Relaxed crystal structures

CrN2 (P63/mmc), relaxed in r2SCAN:
{"group": "P6_3/mmc", "cell": {"a": 2.714, "c": 7.32}, "sites": [["Cr", "2c", "1/3", "2/3", 0.25], ["N", "4e", 0, 0, 0.0912]]}

Cs2Cr3Te4 (C2/c), relaxed in r2SCAN:
{"group": "C2/c", "cell": {"a": 11.97, "b": 6.762, "c": 17.366, "beta": 110.14}, "sites": [["Cs", "8f", 0.0825, 0.1276, 0.4159], ["Cr", "4e", 0, 0.65, 0.25], ["Cr", "8f", 0.2433, 0.1199, 0.7505], ["Te", "8f", 0.1077, 0.375, 0.6348], ["Te", "8f", 0.2226, 0.3784, 0.8651]]}

CsBaCrN3 (Cmce), relaxed in r2SCAN:
{"group": "Cmce", "cell": {"a": 5.882, "b": 11.611, "c": 13.606}, "sites": [["Cr", "8f", 0, 0.2314, 0.1791], ["N", "8e", 0.25, 0.1948, 0.25], ["N", "8f", 0, 0.3747, 0.1597], ["N", "8f", 0, 0.1565, 0.0738], ["Ba", "8f", 0, 0.9273, 0.145], ["Cs", "8f", 0, 0.6265, 0.0665]]}

Cs2Cr2Te3 (P-1), relaxed in r2SCAN:
{"group": "P-1", "cell": {"a": 12.312, "b": 11.019, "c": 9.319, "alpha": 85.97, "beta": 65.9, "gamma": 85.59}, "sites": [["Cr", "1a", 0, 0, 0], ["Cr", "1d", 0.5, 0, 0], ["Cr", "2i", 0.2552, 0.8378, 0.9873], ["Cr", "2i", 0.9484, 0.336, 0.0044], ["Cr", "2i", 0.5343, 0.3223, 0.0193], ["Te", "2i", 0.0285, 0.8322, 0.2153], ["Te", "2i", 0.1485, 0.8555, 0.7787], ["Te", "2i", 0.3488, 0.8441, 0.2085], ["Te", "2i", 0.4873, 0.8669, 0.7657], ["Te", "2i", 0.9282, 0.4953, 0.2258], ["Te", "2i", 0.5637, 0.5293, 0.1439], ["Cs", "2i", 0.1338, 0.1311, 0.3184], ["Cs", "2i", 0.3073, 0.1844, 0.7323], ["Cs", "2i", 0.2019, 0.533, 0.2978], ["Cs", "2i", 0.3745, 0.6481, 0.5546]]}

Cs6Cr7Te10 (Amm2), relaxed in r2SCAN:
{"group": "Amm2", "cell": {"a": 15.971, "b": 16.145, "c": 6.794}, "sites": [["Cs", "4d", 0, 0.1651, 0], ["Cs", "8f", 0.3633, 0.1669, 0.4979], ["Cr", "2a", 0, 0, 0.4748], ["Cr", "4c", 0.1805, 0, 0.2477], ["Cr", "4c", 0.1905, 0, 0.7493], ["Cr", "4c", 0.3774, 0, 0.9858], ["Te", "4e", 0.5, 0.1193, 0.9903], ["Te", "8f", 0.1229, 0.1162, 0.5047], ["Te", "8f", 0.2502, 0.1152, 0.0047]]}

Rb6Cr7Te10 (Amm2), relaxed in r2SCAN:
{"group": "Amm2", "cell": {"a": 15.898, "b": 15.581, "c": 6.594}, "sites": [["Rb", "4d", 0, 0.1621, 0], ["Rb", "8f", 0.3631, 0.1655, 0.4974], ["Cr", "2a", 0, 0, 0.4735], ["Cr", "4c", 0.1811, 0, 0.2474], ["Cr", "4c", 0.1919, 0, 0.749], ["Cr", "4c", 0.3808, 0, 0.9828], ["Te", "4e", 0.5, 0.1268, 0.9832], ["Te", "8f", 0.1218, 0.1217, 0.5055], ["Te", "8f", 0.2542, 0.1198, 0.0058]]}

Cs2Rb8Cr11Te16 (Cm), relaxed in r2SCAN:
{"group": "Cm", "cell": {"a": 6.603, "b": 15.749, "c": 26.122, "beta": 96.5}, "sites": [["Cs", "4b", 0, 0.1635, 0], ["Rb", "4b", 0.0962, 0.3337, 0.2239], ["Rb", "4b", 0.171, 0.3338, 0.3931], ["Rb", "4b", 0.2799, 0.1663, 0.6069], ["Rb", "4b", 0.3955, 0.1663, 0.7761], ["Cr", "2a", 0.0858, 0, 0.2357], ["Cr", "2a", 0.1497, 0, 0.3805], ["Cr", "2a", 0.1951, 0, 0.8864], ["Cr", "2a", 0.2969, 0, 0.1136], ["Cr", "2a", 0.4753, 0, 0.5], ["Cr", "2a", 0.4772, 0, 0], ["Cr", "2a", 0.6943, 0, 0.8801], ["Cr", "2a", 0.8016, 0, 0.1199], ["Cr", "2a", 0.8022, 0, 0.6195], ["Cr", "2a", 0.8737, 0, 0.7643], ["Cr", "2a", 0.9753, 0, 0.5], ["Te", "4b", 0.0382, 0.381, 0.0761], ["Te", "4b", 0.075, 0.1186, 0.1581], ["Te", "4b", 0.1174, 0.1262, 0.3082], ["Te", "4b", 0.2061, 0.1185, 0.4583], ["Te", "4b", 0.2445, 0.3815, 0.5417], ["Te", "4b", 0.338, 0.3738, 0.6918], ["Te", "4b", 0.4333, 0.3814, 0.8419], ["Te", "4b", 0.47, 0.119, 0.9239]]}

Cs2Rb8Cr11Te16 (P1), relaxed in r2SCAN:
{"group": "P1", "cell": {"a": 6.621, "b": 8.519, "c": 26.093, "alpha": 87.51, "beta": 83.16, "gamma": 67.21}, "sites": [["Cs", "1a", 0, 0, 0], ["Cs", "1a", 0.2884, 0.6553, 0.7771], ["Rb", "1a", 0.0061, 0.6529, 0.3885], ["Rb", "1a", 0.3305, 0.0033, 0.3886], ["Rb", "1a", 0.3937, 0.6634, 0.6094], ["Rb", "1a", 0.6038, 0.6576, 0.1666], ["Rb", "1a", 0.6153, 0.9939, 0.7812], ["Rb", "1a", 0.6728, 0.6613, 0.996], ["Rb", "1a", 0.7252, 0.9987, 0.6107], ["Rb", "1a", 0.9364, 0.993, 0.1676], ["Cr", "1a", 0.038, 0.3306, 0.6211], ["Cr", "1a", 0.1441, 0.3276, 0.8885], ["Cr", "1a", 0.2591, 0.3253, 0.1561], ["Cr", "1a", 0.3217, 0.3255, 0.0095], ["Cr", "1a", 0.363, 0.3296, 0.4991], ["Cr", "1a", 0.4683, 0.3266, 0.278], ["Cr", "1a", 0.6413, 0.3281, 0.3886], ["Cr", "1a", 0.644, 0.3276, 0.8886], ["Cr", "1a", 0.8614, 0.3296, 0.5059], ["Cr", "1a", 0.9672, 0.3299, 0.7677], ["Cr", "1a", 0.9731, 0.3265, 0.2712], ["Te", "1a", 0.0315, 0.0925, 0.8456], ["Te", "1a", 0.1292, 0.5641, 0.2335], ["Te", "1a", 0.1303, 0.0799, 0.694], ["Te", "1a", 0.1635, 0.5757, 0.083], ["Te", "1a", 0.2191, 0.092, 0.5435], ["Te", "1a", 0.2565, 0.5628, 0.9315], ["Te", "1a", 0.3665, 0.088, 0.2336], ["Te", "1a", 0.4198, 0.0739, 0.0829], ["Te", "1a", 0.492, 0.0905, 0.93], ["Te", "1a", 0.5179, 0.5707, 0.4631], ["Te", "1a", 0.589, 0.5687, 0.3138], ["Te", "1a", 0.7587, 0.0875, 0.4633], ["Te", "1a", 0.7962, 0.5647, 0.8471], ["Te", "1a", 0.8298, 0.0855, 0.314], ["Te", "1a", 0.8707, 0.5816, 0.6942], ["Te", "1a", 0.9816, 0.5681, 0.5435]]}
